Relaxed structures from a DFT study of one added water molecule (whole or as two hydroxyls) in amorphous In-Ga-Zn oxide (In:Ga:Zn = 3:2:1)

They can include metastable forms and reference structures, such as a clean host or a free molecule. Learned potentials proposed many of the starting structures, and made any amorphous part.

A periodic cell (Ga24H2In36O103Zn12), relaxed in r2SCAN:
177
Lattice="13.0718 0 0 0 13.0718 0 0 0 13.0718" pbc="T T T"
In 1.262 6.489 0.007
In 2.29 12.907 0.196
O 9.026 1.557 0.321
O 9.522 6.666 0.318
O 4.449 13.058 0.302
O 3.626 2.614 0.403
In 12.632 2.684 0.434
O 11.023 3.917 0.376
Ga 11.117 5.742 0.512
Ga 5.943 8.973 0.476
O 2.274 10.697 0.491
Zn 9.726 8.562 0.583
O 7.824 9.195 0.633
Zn 9.19 3.445 0.754
O 6.568 6.096 0.872
H 3.068 10.656 1.085
O 11.749 0.927 1.237
Ga 2.395 3.715 1.248
Ga 0.973 9.391 1.202
Ga 4.992 1.647 1.298
O 3.043 5.527 1.3
O 7.351 12.304 1.366
Ga 5.517 11.966 1.461
O 12.609 10.572 1.632
O 0.983 7.61 1.713
O 1.918 0.217 2.207
O 0.602 3.253 2.187
O 11.595 5.996 2.26
O 5.712 8.671 2.294
O 4.208 10.958 2.335
O 8.678 4.058 2.52
O 9.831 9.016 2.528
O 5.855 2.855 2.588
O 5.23 0.358 2.75
In 7.116 5.412 2.754
H 6.634 2.318 2.857
Ga 11.445 0.669 3.043
O 3.002 3.439 3.033
In 7.686 9.043 3.021
O 1.846 9.775 2.966
Zn 8.303 12.688 3.033
O 10.291 12.327 3.073
Ga 4.109 9.236 3.156
In 11.212 10.394 3.24
In 1.143 11.699 3.306
In 12.623 4.629 3.482
In 3.379 5.632 3.51
O 8.317 6.961 3.457
O 11.053 2.426 3.608
In 1.504 1.891 3.665
In 10.479 7.15 3.668
O 3.279 7.68 3.672
O 8.096 1.459 3.826
Ga 9.277 2.901 3.777
O 7.617 11.049 3.847
O 5.438 5.252 3.878
In 1.116 7.929 3.853
O 13.011 0.496 4.041
O 12.112 8.52 4.11
O 1.255 5.798 4.165
In 4.299 12.21 4.171
In 4.555 2.807 4.338
O 12.625 11.149 4.619
O 3.196 1.255 4.765
O 11.257 5.446 4.848
O 4.472 10.066 4.791
O 0.316 3.26 5.09
O 2.38 11.711 5.126
O 7.291 8.844 5.156
O 3.514 4.535 5.493
O 9.448 3.121 5.644
Zn 8.021 7.137 5.573
Ga 7.882 10.596 5.609
In 11.521 2.488 5.829
O 9.892 7.523 5.837
In 7.606 1.695 5.868
O 5.865 2.908 5.932
Zn 12.578 9.587 5.875
Zn 2.787 9.875 5.86
Ga 12.703 12.619 5.885
O 1.306 8.662 6.017
O 11.067 0.452 6.089
In 1.506 4.798 6.069
In 5.504 5.201 6.061
O 7.544 5.422 6.14
Zn 5.547 9.072 6.056
O 4.966 12.752 6.148
O 9.626 10.446 6.169
O 5.078 7.23 6.347
O 7.899 12.691 6.308
Ga 11.353 6.423 6.433
In 2.894 0.117 6.607
O 0.854 0.692 6.71
O 13.043 5.771 7.109
O 12.399 11.22 7.136
O 11.917 8.215 7.189
O 6.706 10.465 7.237
In 9.898 12.218 7.227
In 8.781 4.367 7.349
Ga 6.294 12.273 7.278
O 3.892 9.312 7.476
In 9.951 8.853 7.613
O 8.069 2.447 7.775
O 10.433 5.527 7.818
O 11.963 2.708 7.928
O 2.007 3.988 7.936
Ga 4.186 7.378 7.917
In 0.708 7.724 7.949
O 3.142 1.524 8.154
In 0.936 2.171 8.208
O 4.874 5.288 8.188
O 8.108 8.123 8.339
In 4.018 3.374 8.384
O 2.515 6.808 8.376
O 2.904 11.995 8.459
O 6.584 0.055 8.859
O 9.422 0.197 8.947
Ga 3.685 10.406 8.931
O 10.334 10.608 8.865
Ga 12.151 11.11 8.947
In 11.971 4.786 9.023
Ga 7.01 1.826 9.123
O 8.093 5.004 9.347
In 6.728 9.327 9.285
In 10.834 1.551 9.523
O 5.744 3.073 9.525
O 5.226 7.698 9.485
O 12.228 12.875 9.527
Ga 2.988 0.319 9.732
O 0.068 6.59 9.701
Zn 8.88 6.865 9.69
O 10.449 7.92 9.838
O 13.03 9.754 9.818
O 5.272 10.742 9.83
In 1.912 5.399 9.851
In 6.126 5.703 9.86
Zn 8.111 12.253 9.91
O 10.468 3.568 9.989
O 1.338 1.234 10.071
O 0.404 3.799 10.109
O 2.764 9.339 10.095
O 3.057 3.57 10.485
O 4.471 0.921 10.646
O 8.099 2.097 10.646
Ga 8.8 3.832 10.638
Zn 9.824 9.655 10.569
O 8.05 10.4 10.65
Zn 3.798 8.021 10.948
Ga 13.055 0.323 11.143
O 7.465 6.974 11.092
In 12.209 8.017 11.065
O 2.775 12.116 11.249
Ga 1.53 2.884 11.307
In 1.463 10.392 11.282
In 5.063 12.139 11.449
In 4.799 2.839 11.517
O 11.498 1.33 11.615
O 5.376 4.865 11.586
O 2.728 6.423 11.553
O 7.196 12.752 11.605
O 0.161 11.868 12.14
O 10.837 9.308 12.241
Ga 7.592 1.327 12.3
O 8.389 4.378 12.306
O 12.348 6.374 12.406
O 0.742 8.779 12.416
O 1.029 1.457 12.505
O 4.74 8.001 12.631
Ga 7.899 6.128 12.651
O 10.015 11.892 12.721
O 1.224 4.095 12.824
In 8.002 11.149 12.81
Ga 10.494 0.541 13.014
O 6.17 2.167 12.981
O 5.728 10.728 12.957
Zn 11.716 10.909 12.976
In 4.596 5.99 13.07

A periodic cell (Ga24H2In36O103Zn12), relaxed in HSE06:
177
Lattice="13.0718 0 0 0 13.0718 0 0 0 13.0718" pbc="T T T"
In 4.628 5.993 0.017
In 1.261 6.526 0.003
In 2.254 12.9 0.197
O 9.014 1.567 0.293
O 9.54 6.662 0.305
O 4.416 13.037 0.313
O 3.608 2.6 0.41
O 11.042 3.923 0.369
In 12.64 2.69 0.46
Ga 11.14 5.747 0.495
Ga 5.981 8.98 0.463
O 2.256 10.708 0.51
Zn 9.732 8.563 0.56
O 7.848 9.222 0.597
Zn 9.208 3.448 0.757
O 6.597 6.062 0.874
H 3.041 10.65 1.107
O 11.722 0.948 1.229
Ga 2.404 3.729 1.248
Ga 0.942 9.406 1.211
Ga 4.963 1.619 1.303
O 3.081 5.525 1.299
O 7.333 12.268 1.388
Ga 5.498 11.942 1.457
O 12.556 10.555 1.593
O 0.984 7.615 1.706
O 1.875 0.213 2.201
O 0.588 3.261 2.204
O 11.605 5.995 2.245
O 5.79 8.66 2.284
O 4.214 10.9 2.34
O 8.658 4.032 2.531
O 9.843 9.012 2.522
O 5.8 2.801 2.612
O 5.192 0.306 2.75
In 7.141 5.427 2.764
H 6.583 2.284 2.885
Ga 11.447 0.648 3.033
O 2.98 3.452 3.036
In 7.731 9.04 3.034
O 1.756 9.794 2.97
Zn 8.304 12.667 3.048
O 10.297 12.309 3.072
Ga 4.209 9.198 3.161
In 11.231 10.388 3.22
In 1.151 11.714 3.345
In 12.646 4.663 3.481
In 3.4 5.637 3.503
O 8.352 6.957 3.459
O 11.025 2.375 3.633
O 3.291 7.688 3.599
In 1.481 1.889 3.657
In 10.506 7.161 3.654
O 8.076 1.451 3.843
Ga 9.264 2.878 3.788
In 1.13 7.932 3.83
O 5.458 5.275 3.87
O 7.645 11.021 3.875
O 13.001 0.497 4.05
O 12.121 8.523 4.096
O 1.277 5.807 4.161
In 4.315 12.162 4.179
In 4.513 2.804 4.348
O 12.611 11.156 4.62
O 3.157 1.276 4.771
O 11.271 5.482 4.82
O 4.498 10.036 4.796
O 0.29 3.263 5.076
O 2.415 11.701 5.128
O 7.291 8.818 5.161
O 3.517 4.552 5.475
Zn 8.056 7.12 5.571
Ga 7.881 10.554 5.628
O 9.457 3.109 5.655
In 11.521 2.444 5.823
In 7.58 1.716 5.865
O 5.858 2.924 5.893
O 9.907 7.539 5.852
Zn 12.619 9.57 5.862
Zn 2.805 9.855 5.867
Ga 12.713 12.584 5.923
In 1.509 4.759 6.043
O 1.337 8.616 5.986
In 5.505 5.195 6.058
Zn 5.555 9.043 6.082
O 4.961 12.757 6.129
O 11.091 0.414 6.169
O 7.537 5.425 6.167
O 9.611 10.462 6.215
O 7.883 12.73 6.316
Ga 11.352 6.418 6.421
O 5.045 7.212 6.353
In 2.906 0.126 6.602
O 0.871 0.685 6.699
O 13.053 5.748 7.068
O 11.939 8.199 7.181
O 6.696 10.482 7.224
O 12.583 11.16 7.15
In 9.825 12.243 7.248
Ga 6.287 12.288 7.263
In 8.78 4.364 7.351
O 3.892 9.303 7.499
In 9.985 8.859 7.628
O 8.018 2.473 7.764
O 10.453 5.487 7.788
O 11.988 2.69 7.919
O 1.985 3.972 7.92
Ga 4.193 7.361 7.941
In 0.724 7.644 7.878
O 3.149 1.533 8.153
In 0.948 2.148 8.191
O 4.883 5.281 8.194
In 3.975 3.4 8.432
O 2.523 6.804 8.419
O 8.118 8.176 8.351
O 2.94 12.011 8.458
O 6.565 0.076 8.841
O 10.375 10.641 8.83
Ga 3.687 10.411 8.944
Ga 12.189 11.122 8.927
O 9.41 0.218 8.969
In 11.976 4.76 8.998
Ga 6.973 1.846 9.116
O 8.095 5.014 9.345
In 6.729 9.35 9.294
In 10.855 1.539 9.505
O 5.704 3.076 9.54
O 5.244 7.695 9.492
O 12.248 12.891 9.505
Ga 2.988 0.329 9.733
O 0.046 6.594 9.663
Zn 8.859 6.903 9.697
O 10.447 7.946 9.81
O 5.278 10.752 9.838
O 10.457 3.546 9.946
In 1.88 5.427 9.891
In 6.126 5.69 9.871
O 13.007 9.801 9.89
Zn 8.072 12.292 9.924
O 1.339 1.257 10.069
O 0.399 3.842 10.131
O 2.787 9.371 10.138
O 3.038 3.592 10.501
Zn 9.84 9.699 10.541
O 8.052 2.117 10.639
Ga 8.803 3.826 10.619
O 8.057 10.428 10.634
O 4.457 0.924 10.666
Zn 3.811 8.027 10.964
In 12.21 8.034 11.038
Ga 13.054 0.335 11.133
O 7.463 6.95 11.103
Ga 1.511 2.903 11.315
In 1.458 10.399 11.302
O 2.761 12.127 11.254
In 4.775 2.842 11.533
In 5.038 12.142 11.462
O 11.487 1.319 11.589
O 5.352 4.867 11.588
O 2.712 6.444 11.565
O 7.167 12.767 11.625
O 0.17 11.896 12.145
O 10.833 9.313 12.211
Ga 7.569 1.353 12.293
O 8.417 4.371 12.292
O 12.36 6.399 12.389
O 0.739 8.787 12.422
O 1.01 1.474 12.5
O 4.779 7.989 12.641
Ga 7.922 6.109 12.651
O 10 11.912 12.708
O 1.221 4.103 12.845
In 7.998 11.175 12.809
O 5.722 10.727 12.95
Zn 11.704 10.919 12.938
Ga 10.485 0.558 12.992
O 6.138 2.156 12.989

A periodic cell (Ga24H2In36O103Zn12), relaxed in r2SCAN:
177
Lattice="13.0718 0 0 0 13.0718 0 0 0 13.0718" pbc="T T T"
In 2.16 12.636 0.223
O 8.983 1.55 0.343
O 3.59 2.67 0.321
O 9.508 6.637 0.327
O 2.256 10.541 0.293
O 4.382 12.945 0.344
In 12.643 2.647 0.432
O 11.047 3.89 0.364
Ga 5.932 8.89 0.445
Ga 11.114 5.717 0.51
Zn 9.713 8.535 0.583
O 7.803 9.183 0.645
Zn 9.244 3.436 0.799
O 6.547 6.133 0.88
Ga 4.718 1.499 1.189
H 6.52 2.961 1.213
Ga 2.357 3.733 1.234
Ga 1.087 9.406 1.159
O 11.723 0.92 1.255
O 3.023 5.524 1.295
Ga 5.497 11.777 1.341
O 7.247 12.32 1.389
O 1.03 7.643 1.705
O 12.673 10.557 1.654
O 1.921 0.189 2.208
O 6.479 3.199 2.187
O 0.607 3.25 2.186
O 11.635 6.014 2.238
O 5.623 8.835 2.264
O 9.82 9.007 2.521
O 4.287 11.205 2.523
O 8.939 4.205 2.568
H 7.01 2.503 2.654
In 7.179 5.378 2.734
O 5.038 1.013 2.93
O 3.04 3.397 2.982
In 7.643 9.05 3.01
O 1.978 9.789 2.974
Zn 8.315 12.689 3.03
Ga 11.448 0.634 3.061
O 10.285 12.3 3.066
Ga 3.988 9.352 3.158
In 11.23 10.36 3.22
In 1.152 11.677 3.332
O 8.289 6.983 3.446
In 12.615 4.627 3.481
In 3.409 5.621 3.503
O 11.112 2.393 3.644
In 10.47 7.139 3.645
O 8.137 1.53 3.745
In 1.474 1.882 3.659
O 3.313 7.67 3.67
Ga 9.368 2.956 3.8
O 5.456 5.115 3.818
In 1.149 7.907 3.831
O 7.637 11.053 3.848
O 13.01 0.46 4.059
O 1.268 5.771 4.137
O 12.134 8.491 4.092
In 4.258 12.391 4.204
In 4.55 2.7 4.261
O 12.618 11.113 4.619
O 11.227 5.44 4.823
O 4.426 10.092 4.818
O 3.088 1.271 4.853
O 0.317 3.249 5.081
O 7.269 8.833 5.144
O 2.339 11.722 5.167
O 3.515 4.505 5.473
Zn 8.015 7.129 5.574
Ga 7.867 10.571 5.607
O 9.489 3.083 5.673
In 7.639 1.706 5.815
O 5.902 2.891 5.792
O 9.888 7.523 5.826
In 11.569 2.411 5.852
Zn 12.594 9.544 5.866
Zn 2.773 9.879 5.873
Ga 12.704 12.562 5.915
In 1.516 4.776 6.046
In 5.518 5.141 6.006
O 1.32 8.622 5.997
Zn 5.497 9.029 5.988
O 11.059 0.385 6.115
O 7.561 5.395 6.118
O 4.949 12.839 6.148
O 9.606 10.447 6.189
O 5.093 7.177 6.31
O 7.883 12.719 6.286
Ga 11.341 6.403 6.418
In 2.825 0.108 6.654
O 0.787 0.705 6.753
O 13.034 5.742 7.068
O 11.92 8.187 7.186
O 6.694 10.482 7.214
O 12.512 11.152 7.154
Ga 6.277 12.287 7.247
In 9.835 12.22 7.258
In 8.784 4.348 7.356
O 3.899 9.261 7.467
In 9.962 8.845 7.612
O 8.021 2.444 7.753
O 10.425 5.522 7.821
O 11.929 2.696 7.947
O 1.983 3.978 7.927
Ga 4.197 7.323 7.882
In 0.721 7.663 7.909
O 3.121 1.513 8.189
O 4.893 5.257 8.153
In 0.908 2.176 8.257
O 8.105 8.112 8.319
In 3.982 3.375 8.366
O 2.525 6.758 8.366
O 2.923 11.975 8.454
O 10.338 10.623 8.848
O 6.55 0.033 8.856
Ga 3.656 10.36 8.914
Ga 12.167 11.104 8.948
O 9.364 0.211 8.976
In 11.946 4.757 9.033
Ga 6.988 1.804 9.107
In 6.716 9.314 9.243
O 8.087 4.98 9.358
In 10.818 1.532 9.539
O 5.712 3.048 9.493
O 5.232 7.661 9.454
O 12.202 12.877 9.527
Ga 2.979 0.298 9.749
O 0.051 6.546 9.67
Zn 8.87 6.857 9.681
In 6.122 5.69 9.846
O 10.429 7.931 9.816
O 5.25 10.692 9.814
In 1.886 5.366 9.852
O 12.992 9.764 9.874
Zn 8.059 12.236 9.917
O 10.43 3.546 10.008
O 1.328 1.201 10.09
O 0.389 3.738 10.097
O 2.723 9.283 10.051
O 3.036 3.552 10.473
Zn 9.828 9.672 10.56
O 8.038 10.39 10.644
O 4.471 0.899 10.68
O 8.016 2.096 10.674
Ga 8.767 3.814 10.672
Zn 3.776 7.983 10.904
In 12.181 7.987 11.039
O 7.473 6.945 11.091
Ga 13.033 0.306 11.154
O 2.779 12.078 11.207
Ga 1.529 2.838 11.327
In 1.47 10.307 11.332
In 5.012 12.08 11.411
In 4.79 2.835 11.47
O 2.732 6.376 11.545
O 11.462 1.301 11.631
O 5.417 4.83 11.592
O 7.153 12.725 11.633
O 0.129 11.852 12.142
O 10.809 9.303 12.245
Ga 7.552 1.299 12.319
O 8.354 4.333 12.359
O 12.309 6.307 12.355
O 0.696 8.621 12.36
O 1.023 1.403 12.524
O 4.769 7.939 12.553
Ga 7.882 6.105 12.657
O 1.197 4.073 12.805
In 7.996 11.129 12.816
O 9.99 11.871 12.798
O 5.72 10.657 12.895
Ga 10.466 0.531 13.04
O 6.097 2.106 13.04
In 4.562 5.954 13.047
In 1.217 6.524 13.045
Zn 11.72 10.873 13.004

A periodic cell (Ga24H2In36O103Zn12), relaxed in HSE06:
177
Lattice="13.0718 0 0 0 13.0718 0 0 0 13.0718" pbc="T T T"
In 2.137 12.633 0.222
O 8.976 1.556 0.314
O 3.576 2.657 0.322
O 9.523 6.635 0.312
O 2.243 10.55 0.293
O 11.067 3.895 0.355
Ga 5.941 8.911 0.446
O 4.367 12.937 0.353
In 12.651 2.652 0.462
Ga 11.131 5.721 0.493
Zn 9.709 8.537 0.568
O 7.808 9.207 0.636
Zn 9.262 3.435 0.786
O 6.573 6.092 0.882
Ga 4.703 1.491 1.19
Ga 2.369 3.742 1.236
Ga 1.082 9.414 1.159
O 11.698 0.939 1.25
H 6.497 2.951 1.271
O 3.067 5.512 1.303
Ga 5.489 11.779 1.343
O 7.242 12.297 1.407
O 12.664 10.546 1.643
O 1.047 7.647 1.695
O 1.883 0.17 2.2
O 6.46 3.18 2.239
O 0.607 3.253 2.203
O 11.644 6.01 2.223
O 5.644 8.845 2.263
O 9.831 9.002 2.52
O 4.305 11.197 2.542
O 8.923 4.173 2.568
H 7.003 2.494 2.699
In 7.192 5.374 2.74
O 5.001 0.996 2.93
O 3.039 3.387 2.982
In 7.657 9.04 3.01
O 1.975 9.792 2.973
Zn 8.324 12.662 3.046
Ga 11.453 0.613 3.054
O 10.301 12.277 3.064
Ga 3.998 9.347 3.159
In 11.247 10.348 3.206
O 8.316 6.977 3.434
In 1.159 11.668 3.352
In 12.636 4.651 3.479
In 3.432 5.622 3.5
In 10.493 7.148 3.627
O 3.313 7.666 3.634
In 1.458 1.87 3.65
O 11.095 2.348 3.665
O 8.133 1.517 3.755
Ga 9.366 2.932 3.802
O 5.476 5.192 3.825
In 1.167 7.899 3.814
O 7.667 11.018 3.867
O 13.009 0.45 4.061
O 1.286 5.766 4.13
O 12.152 8.488 4.073
In 4.247 12.38 4.21
In 4.519 2.67 4.265
O 12.617 11.108 4.616
O 3.059 1.263 4.85
O 11.238 5.467 4.793
O 4.419 10.072 4.822
O 0.297 3.242 5.067
O 7.257 8.8 5.14
O 2.352 11.719 5.174
O 3.519 4.499 5.451
Zn 8.045 7.106 5.549
Ga 7.86 10.519 5.618
O 5.909 2.905 5.727
O 9.493 3.075 5.678
In 7.627 1.725 5.807
In 11.565 2.381 5.849
O 9.9 7.529 5.833
Zn 12.622 9.529 5.859
Zn 2.777 9.868 5.888
Ga 12.719 12.539 5.934
In 1.522 4.732 6.019
In 5.51 5.139 6.003
O 1.336 8.588 5.976
Zn 5.484 8.992 5.977
O 7.545 5.401 6.148
O 4.941 12.843 6.133
O 11.082 0.359 6.163
O 9.585 10.448 6.223
O 5.046 7.158 6.323
O 7.876 12.757 6.287
Ga 11.341 6.395 6.402
In 2.833 0.111 6.661
O 0.803 0.697 6.75
O 13.048 5.726 7.018
O 11.933 8.172 7.18
O 6.685 10.498 7.198
O 12.621 11.119 7.159
Ga 6.279 12.302 7.226
In 9.792 12.23 7.256
In 8.776 4.349 7.357
O 3.89 9.261 7.492
In 9.985 8.846 7.621
O 7.971 2.471 7.74
O 10.447 5.477 7.787
In 0.728 7.591 7.846
O 11.953 2.677 7.938
O 1.965 3.967 7.914
Ga 4.194 7.322 7.909
O 3.125 1.523 8.19
In 0.918 2.16 8.246
O 4.896 5.248 8.162
O 8.116 8.162 8.339
In 3.945 3.4 8.416
O 2.527 6.766 8.415
O 2.949 11.993 8.462
O 6.541 0.051 8.834
O 10.371 10.639 8.821
Ga 3.662 10.371 8.929
Ga 12.193 11.112 8.931
O 9.364 0.216 8.975
In 11.945 4.731 9.016
Ga 6.955 1.822 9.098
In 6.717 9.342 9.245
O 8.088 4.99 9.356
In 10.833 1.513 9.52
O 5.677 3.048 9.511
O 5.247 7.663 9.462
O 12.223 12.885 9.511
O 0.026 6.542 9.635
Zn 8.848 6.894 9.699
Ga 2.978 0.313 9.756
O 10.43 7.946 9.805
O 5.26 10.708 9.822
In 1.856 5.39 9.886
In 6.12 5.683 9.853
O 12.977 9.803 9.924
Zn 8.03 12.272 9.925
O 10.419 3.519 9.966
O 1.327 1.224 10.091
O 0.385 3.772 10.11
O 2.752 9.319 10.097
O 3.017 3.572 10.489
Zn 9.842 9.706 10.541
Ga 8.769 3.805 10.648
O 8.045 10.416 10.637
O 4.464 0.906 10.699
O 7.98 2.108 10.664
Zn 3.787 7.986 10.919
In 12.183 8.002 11.019
Ga 13.031 0.317 11.149
O 7.466 6.924 11.104
O 2.769 12.097 11.216
Ga 1.508 2.858 11.335
In 1.464 10.318 11.344
In 4.994 12.087 11.422
In 4.771 2.842 11.486
O 11.444 1.282 11.605
O 5.386 4.837 11.589
O 2.713 6.392 11.558
O 7.133 12.74 11.649
O 10.806 9.309 12.23
O 0.136 11.877 12.152
Ga 7.53 1.323 12.313
O 8.384 4.33 12.336
O 12.318 6.329 12.342
O 0.684 8.633 12.36
O 0.997 1.423 12.518
O 4.794 7.932 12.568
Ga 7.901 6.088 12.658
O 1.195 4.081 12.827
In 7.992 11.151 12.817
O 9.981 11.879 12.804
O 5.713 10.668 12.894
Ga 10.459 0.539 13.022
In 1.212 6.553 13.037
Zn 11.719 10.876 12.988
O 6.083 2.119 13.057
In 4.59 5.961 13.066
